Relaxed structures from a DFT study of Zn on In's site next to interstitial H in In2O3 (Ia-3); on the In site with 6 O at 2.13 to 2.23 Å

They can include metastable forms, forms that only their symmetry keeps from distorting, and reference structures, such as a clean host or a free molecule. Many lattices were held, and may come from another functional. Learned potentials proposed many of the starting structures, and made any amorphous part.

A supercell with the defect (1 H, 63 In, 96 O and 1 Zn atoms), relaxed in r2SCAN:
161
Lattice="0 -10.157 -10.157 0 -10.157 10.157 -10.157 0 10.157" pbc="T T T"
In -2.196 -10.155 -7.608
O -0.968 -11.585 -6.417
O -1.419 -8.812 -6.056
In -0.001 -15.234 -5.077
In -2.54 -12.356 -5.077
In -5.07 -10.153 -5.08
In 0.001 -10.157 -5.079
In -0.002 -5.087 -5.085
O -1.423 -13.891 -4.107
O -3.657 -8.812 -4.105
O -4.108 -11.585 -3.737
O -1.339 -11.125 -3.652
O -0.969 -6.506 -3.738
In -2.198 -15.229 -2.542
In -2.883 -10.158 -2.538
In -2.201 -5.084 -2.541
In -5.07 -12.706 -2.196
In -0.001 -7.619 -2.198
O -3.734 -14.268 -1.422
O -6.42 -11.149 -1.429
O -1.343 -9.188 -1.421
O -0.96 -13.817 -1.337
O -4.111 -8.736 -1.343
O -0.97 -3.664 -1.34
O -1.427 -16.57 -0.972
O -3.658 -11.496 -0.965
O -1.425 -6.424 -0.971
H -7.816 -9.07 -0.178
In -2.537 -13.037 0.002
In -7.619 -12.378 0.002
In -0.003 -10.152 0.002
In -5.096 -10.142 -0.007
In -2.548 -7.959 0
In -0.002 -5.09 0.003
In -2.545 -2.893 -0.006
In -0.037 -0.063 0
O -6.616 -8.797 0.875
O -3.647 -16.576 0.97
O -1.43 -11.49 0.971
O -3.653 -6.415 0.959
O -1.446 -1.361 0.983
O -0.959 -18.909 1.329
O -4.116 -13.81 1.339
O -6.056 -11.574 1.334
O -0.985 -8.73 1.349
O -4.107 -3.647 1.336
O -1.344 -14.261 1.424
O -8.827 -11.147 1.418
O -3.774 -9.177 1.426
O -6.401 -6.006 1.435
O -1.341 -4.121 1.425
In -0.003 -12.69 2.198
In -5.126 -7.599 2.154
In -0.005 -2.558 2.208
In -2.88 -15.231 2.541
In -2.212 -10.151 2.537
In -7.287 -10.145 2.52
In -2.892 -5.085 2.533
In -5.087 -12.695 2.877
In -10.139 -7.613 2.857
In -0.004 -7.619 2.888
In -5.079 -2.539 2.88
O -1.341 -16.209 3.649
O -3.744 -11.124 3.646
O -4.11 -16.658 3.736
O -6.421 -14.269 3.654
O -9.185 -13.817 3.746
O -0.977 -11.575 3.74
O -8.82 -9.193 3.652
O -6.055 -8.73 3.704
O -4.124 -6.509 3.724
O -1.344 -6.045 3.652
O -6.423 -4.104 3.655
O -3.737 -0.968 3.655
O -3.658 -13.891 4.107
O -6.511 -11.495 4.101
O -1.426 -8.815 4.118
O -8.729 -6.42 4.117
O -3.653 -3.739 4.107
In -2.539 -17.435 5.076
In -5.079 -15.237 5.081
In -7.613 -13.042 5.086
In -2.545 -12.354 5.075
In -5.082 -10.153 5.064
In -0.013 -10.152 5.09
In -7.618 -7.961 5.071
In -2.551 -7.267 5.067
In -5.082 -5.082 5.069
In -7.617 -2.893 5.068
O -6.505 -16.582 6.045
O -1.429 -13.899 6.041
O -3.653 -8.816 6.041
O -6.5 -6.424 6.046
O -8.731 -11.502 6.05
O -6.048 -13.814 6.419
O -4.109 -11.573 6.413
O -9.185 -8.734 6.419
O -0.971 -6.502 6.411
O -6.047 -3.657 6.42
O -6.416 -19.356 6.499
O -3.737 -16.206 6.499
O -8.816 -14.279 6.518
O -1.34 -11.13 6.51
O -6.415 -9.187 6.491
O -3.737 -6.043 6.498
O -8.815 -4.119 6.498
In -5.09 -17.764 7.296
In -10.153 -12.696 7.282
In -0.007 -12.72 7.266
In -5.071 -7.62 7.272
In -7.276 -15.253 7.636
In -7.958 -10.153 7.616
In -2.865 -10.146 7.613
In -7.273 -5.087 7.614
In -10.143 -17.728 7.964
In -5.081 -12.686 7.952
O -3.737 -14.251 8.721
O -6.41 -11.106 8.732
O -1.264 -9.17 8.72
O -8.813 -6.049 8.735
O -6.039 -16.628 8.821
O -8.798 -16.27 8.76
O -9.186 -11.573 8.818
O -4.069 -8.726 8.811
O -6.04 -6.515 8.816
O -9.191 -1.456 8.803
O -6.508 -13.871 9.182
O -3.636 -11.484 9.18
O -8.733 -8.814 9.189
O -6.501 -3.752 9.188
O -8.566 -19.119 9.311
In -5.08 -15.224 10.145
Zn -7.556 -17.158 10.211
In -10.14 -15.246 10.167
In -7.615 -12.339 10.16
In -5.065 -10.153 10.157
In -2.521 -7.955 10.164
In -7.615 -7.279 10.157
In -5.075 -5.085 10.158
O -8.735 -13.874 11.123
O -6.496 -8.817 11.125
O -8.734 -3.754 11.133
O -9.172 -16.64 11.499
O -6.043 -11.574 11.5
O -9.187 -6.516 11.503
O -8.819 -11.108 11.59
O -3.729 -9.185 11.581
O -6.418 -6.051 11.581
In -5.075 -7.617 12.354
In -7.965 -15.235 12.691
In -7.274 -10.153 12.704
In -7.959 -5.089 12.703
O -8.817 -9.188 13.845
O -9.195 -13.811 13.893
O -6.048 -8.73 13.893
O -6.502 -11.496 14.271
O -8.737 -6.427 14.276
In -7.615 -7.963 15.249
O -8.747 -11.513 16.182
O -9.177 -8.749 16.653
In -7.938 -10.224 17.73
